Relaxed structures from a DFT study of AlMe3 adsorbed on amorphous Si2N2O with 1.7 NH2, 3.4 OH and 3.4 NH per nm²

They can include metastable forms and reference structures, such as a clean host or a free molecule. Learned potentials proposed many of the starting structures, and made any amorphous part.

A slab (AlC3H33N38O18Si35), relaxed in r2SCAN+rVV10 with the first 43 atoms held:
128
Lattice="10.922 0 0 0.0679 10.7905 0 0 0 33" pbc="T T F"
H 0.708 9.594 5
H 10.115 7.177 5.79
N 0.896 10.101 5.853
H 7.609 5.787 5.981
H 4.85 7.588 6.139
H 3.106 3.447 6.18
H 0.412 4.178 6.151
H 6.426 8.573 6.28
H 3.903 5.499 6.486
H 7.761 3.693 6.649
O 9.733 1.228 6.785
H 4.053 0.94 6.923
N 7.094 8.241 6.956
Si 10.594 10.637 6.956
N 2.712 3.195 7.079
Si 4.576 6.609 7.206
Si 7.427 6.565 7.23
Si 10.137 7.73 7.165
N 9.49 9.339 7.226
N 7.232 0.273 7.261
Si 1.631 9.395 7.302
H 3.095 9.39 7.338
N 7.762 3.068 7.436
Si 1.142 3.917 7.402
H 6.286 0.528 7.525
Si 8.35 1.5 7.583
N 0.922 7.84 7.628
Si 3.59 1.934 7.909
Si 7.85 9.495 7.861
N 6.018 6.035 8.082
N 8.939 6.819 8.06
N 0.775 10.541 8.269
N 3.588 7.161 8.469
O 0.424 2.97 8.571
N 1.164 5.246 8.554
Si 1.85 6.815 8.665
O 4.874 2.335 8.835
O 2.588 1.441 9.069
Si 8.107 3.356 9.133
N 8.503 1.684 9.304
N 9.365 4.446 9.44
Si 9.002 6.091 9.548
Si 0.161 4.258 9.594
Si 1.45 0.447 9.61
N 7.656 9.656 9.622
Si 6.157 5.466 9.726
N 6.686 3.829 9.953
Si 3.831 7.19 10.185
Si 7.767 0.538 10.262
Si 5.565 2.566 10.294
O 10.329 6.616 10.294
N 2.098 7.266 10.344
O 2.437 10.038 10.268
N 7.523 6.309 10.374
O 4.798 5.908 10.5
N 0.427 1.046 10.894
N 6.268 1.108 10.974
O 4.385 8.401 11.122
Si 1.785 8.788 11.063
N 0.115 9.119 11.092
O 4.608 3.382 11.302
N 0.426 4.025 11.322
Si 7.96 9.213 11.341
Si 10.417 7.643 11.56
N 8.79 10.733 11.552
Si 10.461 10.63 11.711
Si 0.844 2.423 11.871
Si 8.002 6.402 12.007
N 8.816 7.907 11.989
N 2.468 2.237 12.309
Si 5.933 0.194 12.477
N 6.647 9.329 12.469
Si 3.685 3.387 12.605
Si 3.957 9.002 12.635
Si 10.763 5.077 12.709
N 0.37 6.744 12.697
N 2.288 8.7 12.71
N 4.319 10.695 12.75
N 8.994 5.164 12.76
O 3.18 4.83 13.121
N 6.825 6.407 13.218
O 10.924 2.168 13.268
O 10.711 10.508 13.343
Si 3.259 1.144 13.411
O 6.606 1.042 13.706
Si 6.367 8.025 13.653
Si 1.363 7.69 13.776
N 4.379 2.437 13.875
N 4.723 8.172 13.893
O 6.857 3.714 13.969
Si 7.725 5.077 13.97
N 0.606 4.589 14.166
Si 0.353 0.913 14.264
Si 6.003 2.389 14.425
H 4.157 7.476 14.378
N 2.04 0.696 14.505
H 0.344 3.693 14.548
Si 2.248 5.028 14.481
H 10.803 9.149 14.474
N 2.341 6.702 14.782
O 0.459 8.484 14.878
O 7.173 8.217 15.122
H 2.275 0.093 15.287
H 7.699 7.399 15.344
N 8.278 5.58 15.516
H 3.427 3.481 15.564
H 4.838 10.522 15.645
O 10.614 1.084 15.711
H 9.283 5.598 15.652
H 8.062 0.165 15.776
O 2.795 4.189 15.75
H 2.217 6.946 15.76
H 9.765 0.68 15.962
N 6.075 2.38 16.12
H 7.816 5.264 16.359
H 4.14 9.182 16.54
H 5.609 1.624 16.605
H 6.974 2.536 16.553
C 4.927 9.942 16.57
C 8.231 10.44 16.74
Al 6.734 9.148 16.787
H 9.169 9.874 16.764
H 4.686 10.607 17.41
H 8.192 0.391 17.543
H 6.196 6.814 17.798
C 6.881 7.635 18.045
H 7.893 7.216 18.089
H 6.633 7.936 19.068

A slab (AlC3H33N38O18Si35), relaxed in r2SCAN+rVV10 with the first 43 atoms held:
128
Lattice="10.922 0 0 0.0679 10.7905 0 0 0 33" pbc="T T F"
H 0.708 9.594 5
H 10.115 7.177 5.79
N 0.896 10.101 5.853
H 7.609 5.787 5.981
H 4.85 7.588 6.139
H 3.106 3.447 6.18
H 0.412 4.178 6.151
H 6.426 8.573 6.28
H 3.903 5.499 6.486
H 7.761 3.693 6.649
O 9.733 1.228 6.785
H 4.053 0.94 6.923
N 7.094 8.241 6.956
Si 10.594 10.637 6.956
N 2.712 3.195 7.079
Si 4.576 6.609 7.206
Si 7.427 6.565 7.23
Si 10.137 7.73 7.165
N 9.49 9.339 7.226
N 7.232 0.273 7.261
Si 1.631 9.395 7.302
H 3.095 9.39 7.338
N 7.762 3.068 7.436
Si 1.142 3.917 7.402
H 6.286 0.528 7.525
Si 8.35 1.5 7.583
N 0.922 7.84 7.628
Si 3.59 1.934 7.909
Si 7.85 9.495 7.861
N 6.018 6.035 8.082
N 8.939 6.819 8.06
N 0.775 10.541 8.269
N 3.588 7.161 8.469
O 0.424 2.97 8.571
N 1.164 5.246 8.554
Si 1.85 6.815 8.665
O 4.874 2.335 8.835
O 2.588 1.441 9.069
Si 8.107 3.356 9.133
N 8.503 1.684 9.304
N 9.365 4.446 9.44
Si 9.002 6.091 9.548
Si 0.161 4.258 9.594
Si 1.454 0.442 9.609
N 7.652 9.666 9.619
Si 6.163 5.47 9.729
N 6.688 3.832 9.954
Si 3.834 7.182 10.185
Si 7.768 0.544 10.268
Si 5.564 2.575 10.289
O 10.334 6.61 10.294
N 2.102 7.26 10.345
O 2.444 10.039 10.275
N 7.524 6.313 10.388
O 4.801 5.903 10.5
N 0.417 1.038 10.881
N 6.275 1.129 10.998
O 4.393 8.383 11.129
Si 1.801 8.782 11.069
N 0.13 9.11 11.083
O 4.569 3.401 11.25
N 0.418 4.021 11.318
Si 7.958 9.213 11.332
Si 10.424 7.639 11.56
N 8.794 10.732 11.552
Si 10.463 10.614 11.696
Si 0.817 2.416 11.856
Si 8.008 6.414 12.029
N 8.825 7.916 11.98
N 2.443 2.232 12.276
N 6.639 9.334 12.442
Si 5.929 0.179 12.473
Si 3.651 3.395 12.552
Si 3.984 8.976 12.647
Si 10.749 5.075 12.703
N 8.994 5.157 12.743
N 0.373 6.74 12.704
N 2.311 8.678 12.717
N 4.313 10.681 12.732
O 3.153 4.827 13.098
O 10.901 2.144 13.258
N 6.872 6.44 13.29
O 10.729 10.473 13.326
Si 3.254 1.138 13.36
Si 6.431 8.077 13.719
O 6.581 0.992 13.765
N 4.377 2.433 13.787
O 6.884 3.66 13.765
Si 1.383 7.669 13.782
N 4.764 8.193 13.929
Si 7.718 5.055 13.966
N 0.603 4.555 14.145
Si 0.355 0.883 14.236
Si 5.988 2.413 14.293
H 4.218 7.491 14.423
N 2.047 0.73 14.491
H 0.309 3.67 14.526
Si 2.232 5.007 14.466
H 10.786 9.077 14.533
N 2.357 6.668 14.793
O 0.515 8.47 14.907
O 7.326 8.36 15.057
H 2.289 0.079 15.233
H 7.179 9.186 15.53
N 8.095 5.229 15.615
H 4.568 10.32 15.618
H 8.024 0.229 15.75
O 10.633 1.017 15.7
H 2.704 3.199 15.68
O 2.798 4.157 15.739
H 2.187 6.907 15.765
H 9.755 0.677 15.928
H 8.18 6.194 15.915
H 8.876 4.702 15.985
N 6.008 2.529 16.066
H 5.163 3.042 16.328
H 6.768 3.143 16.368
C 4.57 10.594 16.678
C 7.876 0.236 16.838
H 3.568 0.332 16.905
H 4.521 9.648 17.229
H 8.242 10.053 17.237
Al 6.045 0.882 17.283
H 8.555 0.97 17.289
C 5.867 1.706 19.061
H 4.915 2.235 19.188
H 6.661 2.428 19.283
H 5.904 0.958 19.86

A slab (AlC3H33N38O18Si35), relaxed in r2SCAN+rVV10 with the first 43 atoms held:
128
Lattice="10.922 0 0 0.0679 10.7905 0 0 0 33" pbc="T T F"
H 0.708 9.594 5
H 10.115 7.177 5.79
N 0.896 10.101 5.853
H 7.609 5.787 5.981
H 4.85 7.588 6.139
H 3.106 3.447 6.18
H 0.412 4.178 6.151
H 6.426 8.573 6.28
H 3.903 5.499 6.486
H 7.761 3.693 6.649
O 9.733 1.228 6.785
H 4.053 0.94 6.923
N 7.094 8.241 6.956
Si 10.594 10.637 6.956
N 2.712 3.195 7.079
Si 4.576 6.609 7.206
Si 7.427 6.565 7.23
Si 10.137 7.73 7.165
N 9.49 9.339 7.226
N 7.232 0.273 7.261
Si 1.631 9.395 7.302
H 3.095 9.39 7.338
N 7.762 3.068 7.436
Si 1.142 3.917 7.402
H 6.286 0.528 7.525
Si 8.35 1.5 7.583
N 0.922 7.84 7.628
Si 3.59 1.934 7.909
Si 7.85 9.495 7.861
N 6.018 6.035 8.082
N 8.939 6.819 8.06
N 0.775 10.541 8.269
N 3.588 7.161 8.469
O 0.424 2.97 8.571
N 1.164 5.246 8.554
Si 1.85 6.815 8.665
O 4.874 2.335 8.835
O 2.588 1.441 9.069
Si 8.107 3.356 9.133
N 8.503 1.684 9.304
N 9.365 4.446 9.44
Si 9.002 6.091 9.548
Si 0.161 4.258 9.594
Si 1.45 0.446 9.609
N 7.657 9.663 9.62
Si 6.163 5.471 9.73
N 6.688 3.832 9.953
Si 3.833 7.185 10.184
Si 7.77 0.543 10.268
Si 5.567 2.572 10.29
O 10.331 6.623 10.288
N 2.1 7.265 10.343
O 2.44 10.041 10.275
N 7.525 6.315 10.386
O 4.8 5.905 10.501
N 0.415 1.039 10.884
N 6.276 1.124 10.996
O 4.393 8.39 11.124
Si 1.795 8.786 11.067
N 0.125 9.117 11.106
O 4.581 3.389 11.267
N 0.425 4.024 11.315
Si 7.96 9.21 11.332
Si 10.422 7.638 11.562
N 8.79 10.731 11.558
Si 10.461 10.626 11.715
Si 0.825 2.419 11.854
Si 8.009 6.407 12.027
N 8.823 7.914 11.994
N 2.452 2.224 12.273
N 6.641 9.329 12.446
Si 5.936 0.182 12.477
Si 3.655 3.39 12.561
Si 3.978 8.982 12.642
Si 10.752 5.066 12.707
N 8.996 5.154 12.743
N 0.374 6.732 12.694
N 2.306 8.683 12.712
N 4.323 10.683 12.748
O 3.148 4.829 13.082
O 10.91 2.169 13.252
N 6.865 6.413 13.272
Si 3.247 1.134 13.37
O 10.704 10.515 13.353
O 6.766 3.675 13.706
Si 6.407 8.041 13.69
O 6.587 1.002 13.766
N 4.343 2.44 13.836
Si 1.377 7.669 13.769
Si 7.704 4.986 13.936
N 4.739 8.169 13.919
N 0.604 4.57 14.155
Si 0.353 0.933 14.264
Si 5.963 2.412 14.363
H 4.185 7.431 14.351
H 10.901 9.206 14.429
N 2.043 0.688 14.476
Si 2.238 5.009 14.46
H 0.286 3.724 14.602
N 2.345 6.676 14.783
O 0.485 8.494 14.858
H 8.354 8.69 15.088
H 2.253 0.021 15.21
H 7.798 0.503 15.269
C 7.297 8.488 15.272
H 3.276 3.331 15.404
N 8.178 5.035 15.549
H 6.728 9.371 15.586
O 10.657 1.085 15.721
O 2.835 4.144 15.699
H 2.211 6.922 15.758
H 9.692 0.879 15.893
H 9.035 5.469 15.852
H 7.174 7.667 15.983
O 8.226 0.462 16.136
N 6.09 2.449 16.053
H 7.827 4.337 16.189
H 6.763 1.871 16.536
H 5.309 2.714 16.631
H 10.219 8.759 17.126
Al 7.941 9.926 17.23
H 5.433 10.456 17.511
C 9.478 8.955 17.905
C 6.231 10.078 18.158
H 9.193 7.997 18.35
H 5.893 9.123 18.57
H 9.986 9.524 18.691
H 6.302 10.771 19.003

A slab (H24N38O18Si35), relaxed in r2SCAN+rVV10 with the first 43 atoms held:
115
Lattice="10.922 0 0 0.0679 10.7905 0 0 0 29" pbc="T T F"
H 0.708 9.594 5
H 10.115 7.177 5.79
N 0.896 10.101 5.853
H 7.609 5.787 5.981
H 4.85 7.588 6.139
H 3.106 3.447 6.18
H 0.412 4.178 6.151
H 6.426 8.573 6.28
H 3.903 5.499 6.486
H 7.761 3.693 6.649
O 9.733 1.228 6.785
H 4.053 0.94 6.923
N 7.094 8.241 6.956
Si 10.594 10.637 6.956
N 2.712 3.195 7.079
Si 4.576 6.609 7.206
Si 7.427 6.565 7.23
Si 10.137 7.73 7.165
N 9.49 9.339 7.226
N 7.232 0.273 7.261
Si 1.631 9.395 7.302
H 3.095 9.39 7.338
N 7.762 3.068 7.436
Si 1.142 3.917 7.402
H 6.286 0.528 7.525
Si 8.35 1.5 7.583
N 0.922 7.84 7.628
Si 3.59 1.934 7.909
Si 7.85 9.495 7.861
N 6.018 6.035 8.082
N 8.939 6.819 8.06
N 0.775 10.541 8.269
N 3.588 7.161 8.469
O 0.424 2.97 8.571
N 1.164 5.246 8.554
Si 1.85 6.815 8.665
O 4.874 2.335 8.835
O 2.588 1.441 9.069
Si 8.107 3.356 9.133
N 8.503 1.684 9.304
N 9.365 4.446 9.44
Si 9.002 6.091 9.548
Si 0.161 4.258 9.594
Si 1.458 0.44 9.607
N 7.65 9.656 9.613
Si 6.16 5.464 9.727
N 6.685 3.827 9.954
Si 3.834 7.176 10.188
Si 7.762 0.536 10.251
Si 5.566 2.564 10.292
O 10.336 6.604 10.294
N 2.103 7.256 10.347
O 2.45 10.035 10.27
N 7.522 6.308 10.383
O 4.794 5.888 10.496
N 0.431 1.042 10.885
N 6.263 1.105 10.961
O 4.392 8.373 11.143
Si 1.805 8.78 11.066
N 0.133 9.106 11.064
O 4.606 3.358 11.315
N 0.42 4.018 11.325
Si 7.953 9.214 11.328
N 8.796 10.731 11.532
Si 10.419 7.642 11.551
Si 10.463 10.611 11.669
Si 0.832 2.415 11.871
Si 7.993 6.413 12.025
N 8.819 7.914 11.973
N 2.451 2.229 12.33
N 6.636 9.346 12.436
Si 5.928 0.195 12.46
Si 3.677 3.373 12.613
Si 10.75 5.079 12.707
N 0.364 6.747 12.701
N 2.31 8.685 12.717
Si 3.989 8.982 12.66
N 8.987 5.164 12.758
N 4.313 10.692 12.759
O 3.176 4.819 13.118
O 10.909 2.141 13.273
N 6.849 6.44 13.271
O 10.723 10.46 13.295
Si 3.243 1.129 13.42
O 6.605 1.059 13.68
Si 6.446 8.095 13.714
Si 1.375 7.678 13.774
N 4.356 2.426 13.9
O 6.811 3.736 13.959
Si 7.728 5.079 13.988
N 4.775 8.218 13.954
Si 0.331 0.858 14.226
N 0.598 4.58 14.159
Si 5.995 2.391 14.406
H 4.245 7.474 14.404
N 2.013 0.667 14.52
H 0.34 3.674 14.52
Si 2.24 5.015 14.474
H 10.774 9.087 14.506
N 2.346 6.684 14.781
O 0.495 8.479 14.896
O 7.355 8.473 15.019
H 2.279 10.724 15.192
H 7.831 7.719 15.392
H 3.415 3.456 15.514
N 8.345 5.402 15.542
H 9.556 0.643 15.627
O 10.479 0.914 15.648
H 9.346 5.499 15.643
O 2.783 4.156 15.736
H 2.213 6.926 15.757
N 6.095 2.337 16.107
H 7.922 5.018 16.373
H 6.992 2.493 16.544
H 5.61 1.6 16.597
